Relaxed surfaces of Sb8HgCa23B8O24 (P1)

Miller indices refer to the conventional cell with roughly a = 10.2 Å, b = 10.2 Å, c = 13.0 Å, alpha = 90.0°, beta = 90.0°, gamma = 120.0°. A slab's termination, or an adsorbate's site, needn't be the most stable one. Unless it was free, the lattice is the bulk crystal's, which may come from another functional.

A (001) slab (8 B, 23 Ca, 1 Hg, 24 O and 8 Sb atoms), relaxed in r2SCAN with the first 29 atoms held:
64
Lattice="10.2488 0 0 -5.1195 8.9202 0 0 0 26.7535" pbc="T T F"
Ca 0.048 5.986 11.232
Sb -5.066 8.903 12.415
Sb 5.196 0.052 12.486
Sb 2.641 4.443 12.481
Sb 7.666 4.46 12.505
Ca 0.03 2.93 13.851
Ca 5.157 2.999 13.907
Ca -2.511 7.437 13.89
Ca 2.641 7.468 13.88
O 2.699 0.095 15.645
B 2.588 1.463 15.6
O 1.347 2.043 15.58
O 3.708 2.253 15.609
Ca -2.474 4.491 15.631
Ca 2.58 4.547 15.595
O 0.108 4.55 15.593
B 0.068 5.926 15.646
O -1.137 6.589 15.647
Ca -5.077 8.846 15.646
Ca 0.088 8.91 15.623
O 7.745 0.135 15.66
B 7.695 1.51 15.683
O 6.488 2.167 15.697
O 8.857 2.243 15.697
O 5.175 4.595 15.732
B 5.185 5.968 15.724
O 1.243 6.648 15.677
O 6.382 6.649 15.742
O 3.994 6.661 15.693
Ca 2.702 1.497 7.571
Ca 7.697 1.61 7.573
Ca 5.113 5.87 7.564
O 4.276 1.933 9.179
O -1.015 2.216 9.206
O 1.38 2.38 9.196
O 6.531 2.739 9.19
B 5.17 2.988 9.178
O 4.707 4.292 9.173
O -3.717 6.606 9.185
O 3.798 6.904 9.172
O -2.642 8.755 9.18
O 2.48 8.911 9.175
Ca 0.039 0.005 9.253
B 0.135 2.97 9.343
Ca -2.203 4.597 9.314
Ca 2.34 4.695 9.299
B -2.579 7.382 9.327
B 2.578 7.535 9.314
Ca -0.013 8.6 9.291
O 0.056 4.306 9.591
O -1.389 6.774 9.582
O 1.455 6.808 9.56
Ca 2.713 1.507 10.98
Ca 7.673 1.578 10.979
Ca 5.116 5.871 10.976
Ca 0.154 2.787 17.406
Ca 5.03 2.942 17.401
Ca 2.691 7.504 17.495
Ca -2.532 7.604 17.468
Hg -2.379 4.538 18.813
Sb 2.419 4.555 18.823
Sb 0.083 8.818 18.845
Sb -5.037 8.915 18.774
Sb 0.246 6.131 19.65
